Tetragonal Cd2SnSiBi4 from first principles

This crystal was modelled from Cd2SnSiAs4 (I-4; itself a constructed crystal) by replacing As by Bi.

How was it computed?
We optimised the atoms and lattice with plane-wave r2SCAN in our DFT code, keeping the symmetry. We then ran r2SCAN+SOC (our DFT code) on the result. For comparison we relaxed it with PBEsol (our DFT code) and the machine-learned potential SevenNet-l3i5.

Computing times, on virtual CPUs of a shared AMD EPYC server
Method | k-points | One run
r2SCAN (our DFT code) | 9×9×9 | 3 min on 2 CPUs
PBEsol (our DFT code) | 9×9×9 | 3.9 min on 1 CPU
r2SCAN+SOC (our DFT code) | 9×9×9 | 4.3 min on 6 CPUs
TASK (VASP) | 9×9×9 | not given
HSEsol+SOC (our DFT code) | 5×5×5 | 3.3 min on 16 CPUs
HSE06 (our DFT code) | 9×9×9 | 2 min on 16 CPUs
SevenNet-l3i5 | n/a | under 1 s on 1 CPU
One run is the wall time to compute the 8-atom cell from scratch, at fixed geometry with those k-points, plus any analysis of its bands, orbitals and charges, which differs between methods.

The density of states is a broadened average over interpolated bands, and can be 20% or more from the value at the Fermi level itself.

Where are the atoms?
The crystal is tetragonal (I-4). Its primitive cell in POSCAR format:
Cd2SnSiBi4
1.0
-3.3326 3.3326 6.4665
3.3326 -3.3326 6.4665
3.3326 3.3326 -6.4665
Si Bi Cd Sn
1 4 2 1
Direct
0.75 0.25 0.5
0.3931 0.8983 0.028
0.1017 0.1297 0.4948
0.8703 0.3652 0.972
0.6348 0.6069 0.5052
0 0 0
0.25 0.75 0.5
0.5 0.5 0

What does the calculation predict?
Formation energy (eV/atom): r2SCAN gives 0.125, PBEsol gives 0.183, SevenNet-l3i5 gives 0.152
Volume per atom (Å³): r2SCAN gives 35.91, PBEsol gives 35.21, SevenNet-l3i5 gives 38.10
Density of states at E_F (states/eV per atom): r2SCAN gives 0.04, PBEsol gives 0.09, r2SCAN+SOC gives 0.10
Highest phonon at Γ (cm⁻¹): r2SCAN gives 287, PBEsol gives 284, SevenNet-l3i5 gives 252

It has no band gap in r2SCAN.

What is known of its stability?
At 0 K, r2SCAN finds no imaginary vibration at the zone centre, though SevenNet-l3i5 finds a vibration that is very soft or unstable. In r2SCAN it is unstable against its elements.